Relaxed structures: amorphous Fe59B32C9

A learned potential made each cell by melting and quenching, and DFT then relaxed it at 0 K.

A cell of the glass, with its volume free (32 B, 9 C and 59 Fe atoms), relaxed in r2SCAN:
100
Lattice="9.6732 0 0 0 9.6732 0 0 0 9.6732" pbc="T T T"
B 0.719 2.379 0.116
Fe 8.979 5.725 0.096
B 0.824 4.247 0.174
Fe 0.471 0.266 0.288
B 3.5 7.273 0.254
Fe 4.518 2.894 0.418
B 2.311 3.293 0.418
B 4.258 0.762 0.453
Fe 5.258 8.631 0.577
Fe 2.563 5.382 0.739
Fe 8.82 7.892 0.935
Fe 6.836 3.953 1.033
Fe 6.862 6.668 1.223
Fe 2.736 9.099 1.171
Fe 8.645 2.012 1.262
C 1.003 8.24 1.307
B 8.398 0.108 1.49
Fe 6.257 1.2 1.478
C 4.672 4.465 1.47
B 7.022 8.777 1.726
Fe 1.657 1.767 1.95
Fe 9.491 4.134 2.046
C 8.655 6.039 2.079
Fe 4.072 7.077 2.192
B 5.522 5.428 2.282
Fe 3.035 3.747 2.422
Fe 4.059 1.154 2.455
Fe 0.868 6.641 2.469
B 7.487 2.73 2.79
C 2.704 5.901 2.832
Fe 0.457 9.299 2.759
C 3.703 8.812 2.909
Fe 5.434 3.389 3.013
B 6.037 6.73 3.238
B 2.39 0.078 3.294
C 1.251 3.317 3.338
Fe 7.363 4.979 3.328
Fe 7.724 0.475 3.366
Fe 8.103 7.414 3.445
Fe 5.722 8.746 3.433
B 5.98 1.445 3.552
Fe 9.465 1.98 3.799
Fe 2.553 7.498 4.218
Fe 4.529 5.705 4.26
Fe 2.452 1.992 4.366
B 4.601 2.008 4.385
Fe 2.265 4.812 4.371
B 0.479 7.554 4.437
B 9.063 8.964 4.433
B 4.021 3.603 4.568
Fe 3.929 0.06 4.713
Fe 7.362 2.773 4.829
B 0.857 3.417 4.855
B 8.179 5.999 5.025
B 7.348 8.887 5.044
B 4.488 7.658 5.071
Fe 1.295 9.407 5.216
C 8.055 4.524 5.337
Fe 6.406 6.957 5.48
Fe 6.171 0.877 5.588
B 0.894 1.783 5.74
Fe 0.463 5.537 5.684
Fe 8.745 0.708 5.804
Fe 5.924 4.489 5.885
B 3.764 4.597 5.973
Fe 8.762 7.659 6.008
B 3.277 8.402 6.13
Fe 4.354 2.546 6.416
Fe 9.184 3.3 6.398
Fe 2.042 3.361 6.548
C 6.257 2.563 6.615
B 2.4 5.471 6.587
Fe 5.291 8.742 6.639
Fe 2.841 0.76 6.796
Fe 4.202 6.468 6.779
Fe 1.616 7.461 6.871
B 7.396 9.148 6.878
Fe 8.081 5.388 7.209
Fe 7.646 1.661 7.585
B 5.996 5.699 7.587
Fe 0.565 1.46 7.741
B 9.391 6.877 7.93
Fe 9.279 8.946 7.932
Fe 1.048 5.285 8.116
Fe 6.116 3.633 8.226
Fe 3.548 4.27 8.166
Fe 5.269 1.157 8.324
Fe 7.143 7.425 8.262
B 1.66 9.392 8.302
B 1.276 3.263 8.407
B 2.941 6.393 8.434
Fe 3.579 8.598 8.357
C 5.757 8.881 8.444
Fe 8.643 3.518 8.925
Fe 2.652 1.482 9.106
B 7.036 5.355 9.051
Fe 7.393 0.014 9.319
Fe 1.364 7.517 9.293
B 6.973 2.185 9.477
Fe 4.978 5.713 9.545

A cell of the glass, with its volume free (32 B, 9 C and 59 Fe atoms), relaxed in r2SCAN:
100
Lattice="9.6528 0 0 0 9.6528 0 0 0 9.6528" pbc="T T T"
Fe 0.532 2.973 0.243
Fe 8.874 0.359 0.305
B 3.734 5.133 0.276
B 2.478 2.593 0.644
Fe 1.466 5.529 0.577
Fe 7.525 6.02 0.639
C 8.706 7.947 0.644
Fe 1.76 0.53 0.716
B 4.04 3.388 0.727
Fe 5.809 2.25 0.813
Fe 7.986 3.229 0.938
C 9.23 4.823 0.914
B 4.297 0.35 1.029
Fe 5.539 4.769 1.215
B 1.915 7.7 1.28
B 5 8.369 1.376
B 7.384 1.033 1.577
Fe 3.691 6.723 1.573
B 5.772 6.781 1.727
Fe 7.216 8.304 1.726
Fe 9.395 6.617 1.895
Fe 3.633 1.916 2.228
B 1.644 2.506 2.164
C 6.87 3.845 2.422
Fe 2.968 4.497 2.367
Fe 3.124 8.956 2.421
B 1.787 6.319 2.512
Fe 5.625 0.426 2.582
Fe 0.433 4.223 2.597
Fe 0.428 8.965 2.577
Fe 9.432 1.781 2.654
B 8.105 0.175 2.941
B 1.857 0.975 3.119
Fe 6.904 5.716 3.101
B 4.716 5.807 3.119
Fe 5.169 3.725 3.322
B 8.181 3.801 3.265
Fe 7.066 2 3.649
B 0.633 7.01 3.643
Fe 5.432 7.846 3.557
C 4.999 1.87 3.757
Fe 8.279 7.768 4.013
B 6.854 9.253 4.027
B 1.915 9.098 4.13
Fe 2.202 2.986 4.301
B 3.721 4.736 4.351
Fe 9.014 5.472 4.447
Fe 3.288 7.415 4.408
Fe 3.604 0.658 4.456
Fe 1.866 5.618 4.454
C 7.161 6.361 4.894
Fe 9.097 2.898 4.964
Fe 8.437 0.345 5.097
Fe 1.096 1.037 5.243
Fe 5.327 5.804 5.178
Fe 5.799 0.834 5.368
Fe 7.078 4.169 5.397
B 0.861 4.262 5.394
Fe 0.66 7.942 5.425
B 4.61 8.682 5.443
Fe 4.828 3.094 5.543
Fe 6.546 8.182 5.948
B 7.392 2.038 6.037
Fe 2.691 8.985 6.242
Fe 3.134 4.76 6.338
B 2.476 6.837 6.254
B 8.988 4.475 6.41
B 8.529 8.453 6.455
B 9.111 1.607 6.633
Fe 8.006 6.307 6.599
Fe 3.043 1.948 6.774
Fe 0.847 5.801 6.814
Fe 4.511 7.15 6.998
Fe 0.914 3.141 7.127
B 9.543 7.501 7.441
Fe 4.693 9.621 7.384
Fe 0.519 0.008 7.52
Fe 7.466 0.409 7.476
B 1.577 7.785 7.457
B 4.352 3.504 7.561
Fe 5.84 2.145 7.709
Fe 8.123 3.047 7.717
Fe 6.22 4.705 7.811
C 6.019 8.364 7.962
B 2.583 0.306 8.114
B 4.333 5.164 8.182
C 1.33 4.859 8.332
B 9.494 1.697 8.39
C 7.312 6.11 8.391
Fe 2.74 6.384 8.465
B 1.763 1.814 8.586
Fe 9.031 5.064 8.605
Fe 7.873 7.931 8.566
Fe 2.774 3.797 8.741
C 6.729 3.239 9.027
Fe 3.903 1.574 9.132
Fe 5.423 6.824 9.219
Fe 0.691 7.891 9.38
Fe 3.435 8.561 9.397
Fe 6.083 9.629 9.547

A cell of the glass, with its volume free (32 B, 9 C and 59 Fe atoms), relaxed in r2SCAN:
100
Lattice="9.6523 0 0 0 9.6523 0 0 0 9.6523" pbc="T T T"
C 6.331 9.586 0.019
Fe 9.428 2.363 0.161
Fe 4.331 9.201 0.286
Fe 6.291 7.695 0.566
B 5.892 4.079 0.809
Fe 4.786 2.253 1.014
B 2.345 8.627 0.96
Fe 1.211 4.296 1.127
B 9.254 5.621 1.09
Fe 3.679 6.939 1.116
Fe 1.241 6.916 1.327
B 8.375 1.022 1.596
B 1.274 2.016 1.604
Fe 3.8 4.547 1.609
Fe 0.462 9.6 1.586
Fe 2.858 0.771 1.74
Fe 7.155 2.751 1.694
B 8.876 4.029 1.712
Fe 8.523 7.62 1.707
Fe 6.569 0.212 1.831
B 2.802 2.811 1.828
Fe 7.335 5.458 1.759
B 5.458 6.218 1.847
B 4.992 8.036 2.183
C 5.589 1.71 2.664
B 2.475 5.749 2.715
Fe 9.285 2.311 2.915
Fe 2.518 8.09 3.111
B 0.415 8.156 3.104
Fe 5.671 4.402 3.168
B 7.842 3.946 3.274
Fe 1.614 3.697 3.357
Fe 0.412 5.862 3.371
Fe 6.618 7.608 3.403
Fe 4.876 9.634 3.443
C 3.047 0.446 3.507
Fe 3.913 2.349 3.588
Fe 4.321 6.491 3.621
B 3.551 4.555 3.739
Fe 8.426 9.544 3.658
Fe 1.15 0.576 3.806
Fe 6.805 2.088 4.104
B 8.8 7.486 4.067
Fe 7.821 5.761 4.256
B 6.52 9.368 4.604
B 5.904 5.839 4.838
B 9.145 1.419 4.948
B 6.794 4.154 4.944
B 2.778 3.664 5.02
C 3.446 7.524 5.007
Fe 8.805 3.523 5.066
Fe 2.394 5.837 5.095
Fe 0.979 7.995 5.113
Fe 3.07 9.414 5.238
Fe 1.287 2.282 5.55
Fe 4.819 4.013 5.534
B 1.07 4.337 5.599
Fe 5.292 7.896 5.588
Fe 5.117 0.975 5.748
B 3.523 2.264 5.818
Fe 7.755 7.983 5.796
B 1.088 0.24 5.981
Fe 7.534 0.758 5.976
Fe 9.386 6.094 6.093
Fe 6.895 3.124 6.845
Fe 6.635 5.603 6.778
Fe 3.993 6.267 6.919
B 1.569 6.999 6.897
B 2.074 8.722 6.911
Fe 2.778 3.775 7.073
B 1.569 5.34 7.13
Fe 2.578 1.169 7.251
C 6.162 1.386 7.269
Fe 9.358 1.335 7.353
Fe 9.512 3.89 7.378
C 8.2 9.222 7.356
Fe 0.195 8.44 7.523
B 4.926 4.369 7.603
Fe 4.062 8.95 7.559
C 8.391 5.47 7.679
B 5.724 7.316 7.723
Fe 4.617 2.301 7.853
Fe 6.406 9.235 7.864
B 1.267 2.498 8.008
C 8.228 2.804 8.262
Fe 7.862 7.209 8.368
B 1.4 4.163 8.66
Fe 0.343 6.017 8.755
B 4.33 7.27 8.846
Fe 2.286 7.708 8.752
C 3.602 1.016 8.941
Fe 3.053 5.364 9.008
Fe 6.871 1.785 9.114
Fe 1.469 0.451 9.163
Fe 5.569 5.646 9.18
B 4.597 3.82 9.268
Fe 7.865 4.453 9.307
Fe 8.371 9.5 9.435
Fe 2.68 2.696 9.453
B 0.249 8.098 9.559

A cell of the glass, with its volume free (32 B, 9 C and 59 Fe atoms), relaxed in r2SCAN:
100
Lattice="9.6759 0 0 0 9.6759 0 0 0 9.6759" pbc="T T T"
B 4.414 1.529 0.046
Fe 7.499 5.932 0.082
B 5.779 3.486 0.359
Fe 5.184 5.447 0.532
Fe 8.929 7.902 0.629
Fe 6.14 8.098 0.635
Fe 9.175 1.231 0.909
Fe 6.403 1.394 0.858
C 2.546 3.566 0.89
Fe 0.057 5.425 1
Fe 2.687 5.507 1.048
Fe 2.454 1.665 1.104
Fe 1.323 9.123 1.176
C 1.328 7.049 1.294
Fe 4.235 9.525 1.5
B 9.173 3.414 1.666
B 4.559 7.057 1.674
B 7.799 2.43 1.945
Fe 4.287 3.173 1.964
Fe 6.912 4.335 2.093
B 8.068 6.276 2.1
B 6.288 6.483 2.061
B 7.703 0.742 2.491
B 0.982 1.093 2.538
Fe 1.448 3.484 2.468
Fe 7.585 8.311 2.481
B 9.247 9.523 2.488
B 6.074 0.085 2.595
Fe 2.79 7.697 2.564
B 2.519 0.259 2.743
Fe 0.159 7.221 2.837
Fe 4.594 5.394 3.11
Fe 6.294 2.056 3.425
Fe 9.054 4.792 3.354
Fe 5.262 7.905 3.387
Fe 9.099 2.103 3.544
Fe 1.972 5.53 3.531
C 3.15 3.729 3.588
B 5.031 0.397 3.977
Fe 0.91 9.211 3.973
Fe 7.289 6.461 4.149
Fe 1.926 1.964 4.242
B 8.664 8.269 4.26
B 1.77 7.402 4.427
Fe 4.229 2.341 4.536
Fe 6.517 4.147 4.628
Fe 6.955 9.327 4.573
Fe 3.15 9.422 4.666
B 5.339 5.801 5.017
B 8.55 3.415 5.078
Fe 0.859 4.102 5.14
Fe 3.691 7.025 5.088
Fe 9.621 6.665 5.215
B 4.984 8.784 5.215
Fe 3.536 4.529 5.31
C 8.373 4.978 5.275
C 1.275 0.417 5.589
B 1.93 5.991 5.614
Fe 7.441 1.737 5.675
B 7.861 7.842 5.887
B 5.757 2.949 6.086
Fe 9.109 9.413 6.064
Fe 5.239 0.925 6.191
Fe 0.162 2.004 6.189
Fe 5.925 7.31 6.244
Fe 1.635 8.173 6.41
B 7.064 9.5 6.619
Fe 2.605 1.229 6.656
B 4.163 2.81 6.816
Fe 5.277 4.839 6.903
Fe 7.909 6.006 6.917
Fe 7.725 3.678 7.027
Fe 2.189 3.593 7.089
Fe 4.1 8.677 7.076
B 9.443 7.549 7.21
Fe 0.787 5.594 7.327
Fe 3.107 6.173 7.385
B 0.059 3.451 7.719
B 4.1 1.446 7.999
B 1.001 1.972 8.039
C 2.654 8.054 8.025
Fe 7.899 1.216 8.052
Fe 7.59 8.155 8.103
Fe 5.817 2.568 8.212
B 6.132 6.345 8.219
C 5.488 7.776 8.223
Fe 0.116 9.461 8.466
Fe 5.648 0.052 8.627
B 6.381 4.573 8.638
B 9.008 4.763 8.591
B 9.105 6.536 8.643
Fe 2.824 0.087 8.951
Fe 3.723 3.67 9.031
C 3.663 5.595 9.065
Fe 1.319 7.357 9.061
C 1.143 1.253 9.407
Fe 3.902 7.495 9.424
Fe 7.924 3.323 9.61
Fe 0.867 3.38 9.65
B 7.706 9.535 9.654
